Relaxed point defects in InBiO4 (P21/c)

Each is one defect in a periodic cell, named by the atoms that it adds and removes. Nearby atoms may have rearranged, and its site needn't be the most stable one. Unless it was free, the lattice is the bulk crystal's, which may come from another functional.

One O vacancy (Bi16In16O63), relaxed in r2SCAN:
95
Lattice="-11.8355 0 0.0993 -3.7197 9.8332 -5.4976 0 -19.6664 0" pbc="T T T"
Bi -6.63 -7.408 -5.463
Bi -6.688 -2.485 -5.467
Bi -12.588 2.464 -5.422
Bi -6.665 2.474 -5.45
In -9.702 5.011 -5.378
Bi -12.639 7.404 -5.422
O -5.007 -1.566 -4.666
O -10.923 -1.544 -4.662
O -4.973 8.321 -4.666
O -7.912 -10.844 -4.564
O -4.927 -6.521 -4.635
O -10.88 -6.423 -4.635
O -7.942 -1.03 -4.553
O -10.94 3.404 -4.597
O -5.035 3.453 -4.628
O -7.971 3.91 -4.597
O -10.939 8.31 -4.621
O -13.897 -10.838 -4.546
O -7.879 -5.964 -4.53
O -13.828 -5.928 -4.537
O -13.859 -1.032 -4.528
O -13.854 3.891 -4.512
O -6.405 -8.445 -3.595
O -12.384 -8.349 -3.601
O -12.437 -3.501 -3.595
O -6.53 -3.488 -3.59
O -3.55 0.934 -3.573
O -12.442 1.429 -3.562
O -6.551 1.473 -3.577
O -12.445 6.361 -3.558
O -6.511 6.352 -3.621
O -9.392 -8.882 -3.518
O -9.452 -3.992 -3.539
O -3.548 -4.028 -3.53
O -9.451 0.939 -3.519
O -3.513 5.835 -3.549
O -9.453 5.88 -3.455
Bi -1.896 0.006 -2.787
In -4.816 -12.337 -2.703
In -10.79 -12.226 -2.655
Bi -7.759 -9.837 -2.693
Bi -1.948 -9.73 -2.695
In -10.717 -7.369 -2.687
Bi -13.684 -4.925 -2.666
Bi -7.818 -4.881 -2.688
In -10.722 -2.493 -2.73
In -4.823 -2.461 -2.719
Bi -7.781 0 -2.704
In -10.747 2.437 -2.655
In -4.811 2.462 -2.717
Bi -7.779 4.911 -2.711
In -4.954 -7.198 -2.613
Bi -13.681 4.909 -2.645
O -12.059 -0.992 -1.986
O -6.119 -15.694 -1.911
O -6.105 -10.784 -1.898
O -12.095 -10.7 -1.868
O -3.069 -6.454 -1.914
O -6.113 -0.929 -1.897
O -9.037 -16.208 -1.801
O -3.085 -16.217 -1.826
O -12.022 -15.698 -1.833
O -3.166 -11.314 -1.784
O -9.056 -11.236 -1.787
O -9.037 -6.332 -1.787
O -12.027 -5.845 -1.844
O -6.16 -5.748 -1.813
O -9.076 -1.407 -1.801
O -3.118 -1.433 -1.846
O -1.702 -13.77 -0.865
O -7.62 -13.741 -0.857
O -7.566 -8.765 -0.858
O -4.564 -8.358 -0.868
O -1.722 -3.906 -0.891
O -1.647 0.971 -0.888
O -4.585 -18.156 -0.774
O -4.632 -13.282 -0.766
O -7.665 -3.852 -0.831
O -10.58 -3.374 -0.756
O -4.638 -3.362 -0.76
O -7.609 1.016 -0.843
O -10.57 -18.137 -0.661
O -10.571 -13.189 -0.73
O -1.663 -8.771 -0.744
O -10.511 -8.312 -0.742
In -11.764 -0.172 -0.116
In -5.891 -14.786 0.026
Bi -8.874 -12.301 0.048
In -5.902 -9.84 0.039
Bi -2.948 -2.448 0.022
In -5.912 -0.009 0.049
Bi -8.831 -17.196 0.068
In -11.817 -14.754 0.098
In -11.827 -9.863 0.084
In -11.834 -4.912 0.098
